Relaxed structures: Al0.375Ga0.625As/AlAs0.9375P0.0625 on GaAs(001)

Each layer is strained to the substrate's lattice, and an alloy is one quasirandom cell.

A superlattice of the two layers (Al33As47Ga15P), relaxed in r2SCAN:
96
Lattice="7.9917 0 0 0 7.9917 0 0 0 33.9434" pbc="T T T"
Al 0 0.001 0.701
Ga 0 3.995 0.7
Ga 3.996 3.999 0.707
Ga 3.996 7.99 0.709
As 1.995 0.004 2.12
As 5.997 0.004 2.12
As 1.997 3.991 2.121
As 5.995 3.991 2.121
Al 1.999 1.998 3.539
Al 5.992 1.998 3.539
Ga 1.998 5.992 3.53
Ga 5.993 5.992 3.53
As 0 1.997 4.951
As 3.996 1.997 4.952
As 0 5.995 4.952
As 3.996 5.997 4.95
Al 0 0 6.367
Al 3.996 0.002 6.371
Al 0 3.995 6.361
Ga 3.996 3.998 6.366
As 1.996 3.997 7.778
As 5.995 3.997 7.778
As 1.998 7.99 7.779
As 5.994 7.99 7.779
Ga 1.999 1.999 9.196
Ga 5.993 2 9.196
Ga 1.999 5.991 9.196
Ga 5.993 5.991 9.196
As 0 1.996 10.611
As 3.996 1.998 10.612
As 0 5.994 10.61
As 3.996 5.993 10.61
Ga 0 3.998 12.021
Ga 3.996 3.999 12.024
Al 0 7.988 12.024
Ga 3.996 7.989 12.026
As 1.996 0.003 13.439
As 5.996 0.003 13.439
As 1.998 3.992 13.441
As 5.994 3.992 13.441
Al 2.001 1.996 14.86
Al 5.991 1.996 14.86
Ga 1.998 5.993 14.851
Ga 5.994 5.993 14.851
As 0 1.998 16.27
As 3.996 1.999 16.275
As 0 5.994 16.275
As 3.996 5.993 16.276
Al 0 0.002 17.688
Al 3.996 0.001 17.69
Al 0 3.994 17.688
Al 3.996 3.996 17.691
As 1.996 0.001 19.107
As 5.995 0.001 19.107
As 1.996 3.995 19.107
As 5.996 3.995 19.107
Al 1.994 1.998 20.528
Al 5.998 1.998 20.528
Al 1.996 5.994 20.522
Al 5.995 5.994 20.522
As 3.996 1.998 21.938
As 0 5.994 21.94
As 3.996 5.994 21.935
As 0 1.998 21.957
Al 0 4.006 23.369
Al 3.996 3.997 23.352
Al 0 7.982 23.368
Al 3.996 7.991 23.352
As 2.006 4.006 24.778
As 5.986 4.006 24.778
As 2.006 7.982 24.778
As 5.986 7.982 24.778
Al 2.001 1.998 26.176
Al 5.991 1.998 26.176
Al 2.041 5.994 26.213
Al 5.95 5.994 26.213
As 0 1.998 27.588
As 3.996 1.998 27.591
As 0 5.994 27.585
P 3.996 5.994 27.588
Al 0 3.999 29
Al 3.996 4.039 28.961
Al 3.996 7.949 28.963
Al 0 7.989 29
As 2.009 4.004 30.397
As 5.983 4.004 30.397
As 2.008 7.984 30.399
As 5.984 7.984 30.399
Al 2.008 2 31.808
Al 5.984 2 31.808
Al 1.997 5.992 31.822
Al 5.994 5.992 31.822
As 0 1.995 33.215
As 3.996 1.999 33.233
As 0 5.997 33.232
As 3.996 5.994 33.233
